Relaxed crystal structures

AlSiP3 (Pnma), relaxed in PBE:
{"group": "Pnma", "cell": {"a": 5.903, "b": 9.911, "c": 6.143}, "sites": [["Al", "4a", 0, 0, 0], ["Si", "4c", 0.0004, 0.25, 0.4369], ["P", "4c", 0.1127, 0.25, 0.086], ["P", "8d", 0.1106, 0.0585, 0.6077]]}

IrSi3P3 (Cm), relaxed in PBE:
{"group": "Cm", "cell": {"a": 6.631, "b": 7.304, "c": 5.524, "beta": 117.75}, "sites": [["Ir", "2a", 0, 0, 0], ["Si", "2a", 0.404, 0, 0.135], ["P", "2a", 0.5781, 0, 0.8552], ["P", "4b", 0.0677, 0.2281, 0.3475], ["Si", "4b", 0.9342, 0.2207, 0.6555]]}

FeSi4P4 (P1), relaxed in PBE:
{"group": "P1", "cell": {"a": 4.889, "b": 5.556, "c": 6.085, "alpha": 85.4, "beta": 68.4, "gamma": 70.46}, "sites": [["Fe", "1a", 0, 0, 0], ["Si", "1a", 0.1529, 0.0288, 0.3026], ["P", "1a", 0.844, 0.991, 0.6918], ["P", "1a", 0.3637, 0.6021, 0.8838], ["Si", "1a", 0.6559, 0.4012, 0.1139], ["P", "1a", 0.6719, 0.7828, 0.2304], ["Si", "1a", 0.319, 0.2232, 0.784], ["Si", "1a", 0.7608, 0.6627, 0.5695], ["P", "1a", 0.2376, 0.3592, 0.4354]]}

CoSi3P3 (Cm), relaxed in PBE:
{"group": "Cm", "cell": {"a": 6.542, "b": 7.1, "c": 5.39, "beta": 118.62}, "sites": [["Co", "2a", 0, 0, 0], ["Si", "2a", 0.3966, 0, 0.1254], ["P", "2a", 0.5915, 0, 0.856], ["P", "4b", 0.0678, 0.2194, 0.3353], ["Si", "4b", 0.9395, 0.2113, 0.6566]]}

BeSiP2 (I-42d), relaxed in PBE:
{"group": "I-42d", "cell": {"a": 5.13, "c": 10.239}, "sites": [["Be", "4a", 0, 0, 0], ["Si", "4b", 0, 0, 0.5], ["P", "8d", 0.2344, 0.25, 0.125]]}

BeSiB2P4 (I-4), relaxed in PBE:
{"group": "I-4", "cell": {"a": 4.858, "c": 9.569}, "sites": [["B", "2a", 0, 0, 0], ["B", "2c", 0, 0.5, 0.25], ["Be", "2d", 0, 0.5, 0.75], ["Si", "2b", 0, 0, 0.5], ["P", "8g", 0.2151, 0.2398, 0.1306]]}

IrSi3BP4 (P1), relaxed in PBE:
{"group": "P1", "cell": {"a": 4.843, "b": 5.552, "c": 6.031, "alpha": 85.53, "beta": 68.12, "gamma": 70.47}, "sites": [["Ir", "1a", 0, 0, 0], ["Si", "1a", 0.1627, 0.0262, 0.3162], ["P", "1a", 0.8301, 0.9587, 0.6738], ["P", "1a", 0.4196, 0.5974, 0.8447], ["Si", "1a", 0.6276, 0.4163, 0.1248], ["P", "1a", 0.6699, 0.7671, 0.2684], ["Si", "1a", 0.33, 0.2371, 0.7622], ["B", "1a", 0.769, 0.6609, 0.5648], ["P", "1a", 0.1886, 0.3865, 0.4415]]}

CoSi3BP4 (P1), relaxed in PBE:
{"group": "P1", "cell": {"a": 4.748, "b": 5.462, "c": 5.893, "alpha": 85.32, "beta": 67.97, "gamma": 70.02}, "sites": [["Co", "1a", 0, 0, 0], ["Si", "1a", 0.1587, 0.0308, 0.3068], ["P", "1a", 0.8346, 0.9658, 0.686], ["P", "1a", 0.4069, 0.6121, 0.8513], ["Si", "1a", 0.6474, 0.4134, 0.1208], ["P", "1a", 0.6822, 0.7796, 0.2598], ["Si", "1a", 0.3176, 0.2393, 0.777], ["B", "1a", 0.7685, 0.6706, 0.567], ["P", "1a", 0.1927, 0.3889, 0.442]]}

RuSi2BP5 (P1), relaxed in PBE:
{"group": "P1", "cell": {"a": 4.791, "b": 5.51, "c": 5.98, "alpha": 85.98, "beta": 68.7, "gamma": 70.9}, "sites": [["Ru", "1a", 0, 0, 0], ["P", "1a", 0.1561, 0.0277, 0.3161], ["P", "1a", 0.8367, 0.9575, 0.6722], ["P", "1a", 0.4155, 0.6025, 0.8367], ["Si", "1a", 0.6266, 0.416, 0.115], ["P", "1a", 0.6645, 0.7732, 0.2609], ["Si", "1a", 0.3284, 0.2384, 0.7592], ["B", "1a", 0.766, 0.6615, 0.5574], ["P", "1a", 0.1855, 0.3846, 0.434]]}

PtSi2B2P4 (P1), relaxed in PBE:
{"group": "P1", "cell": {"a": 4.7, "b": 5.489, "c": 5.872, "alpha": 85.42, "beta": 68.52, "gamma": 70.1}, "sites": [["Pt", "1a", 0, 0, 0], ["B", "1a", 0.1566, 0.0252, 0.3216], ["P", "1a", 0.8543, 0.9519, 0.633], ["P", "1a", 0.4171, 0.5923, 0.8293], ["Si", "1a", 0.6126, 0.4185, 0.1215], ["P", "1a", 0.6191, 0.7871, 0.2632], ["Si", "1a", 0.3354, 0.2323, 0.741], ["B", "1a", 0.7635, 0.6561, 0.5434], ["P", "1a", 0.1698, 0.3547, 0.4169]]}

IrSiB2P5 (P1), relaxed in PBE:
{"group": "P1", "cell": {"a": 4.688, "b": 5.389, "c": 5.822, "alpha": 85.8, "beta": 68.42, "gamma": 70.29}, "sites": [["Ir", "1a", 0, 0, 0], ["B", "1a", 0.1667, 0.0196, 0.3153], ["P", "1a", 0.8667, 0.9531, 0.6352], ["P", "1a", 0.4158, 0.5995, 0.8388], ["P", "1a", 0.6125, 0.4152, 0.1245], ["P", "1a", 0.6279, 0.7825, 0.2644], ["Si", "1a", 0.345, 0.2268, 0.7478], ["B", "1a", 0.7726, 0.6525, 0.5467], ["P", "1a", 0.1809, 0.3503, 0.4196]]}

IrSi3BP4 (P1), relaxed in PBE:
{"group": "P1", "cell": {"a": 4.82, "b": 5.616, "c": 5.998, "alpha": 85.92, "beta": 68.54, "gamma": 70.71}, "sites": [["Ir", "1a", 0, 0, 0], ["B", "1a", 0.154, 0.0221, 0.315], ["P", "1a", 0.866, 0.9783, 0.6476], ["P", "1a", 0.3713, 0.5839, 0.8674], ["Si", "1a", 0.628, 0.406, 0.1187], ["P", "1a", 0.6091, 0.7928, 0.2375], ["Si", "1a", 0.3366, 0.2162, 0.7544], ["Si", "1a", 0.7588, 0.6532, 0.5499], ["P", "1a", 0.214, 0.3248, 0.4137]]}
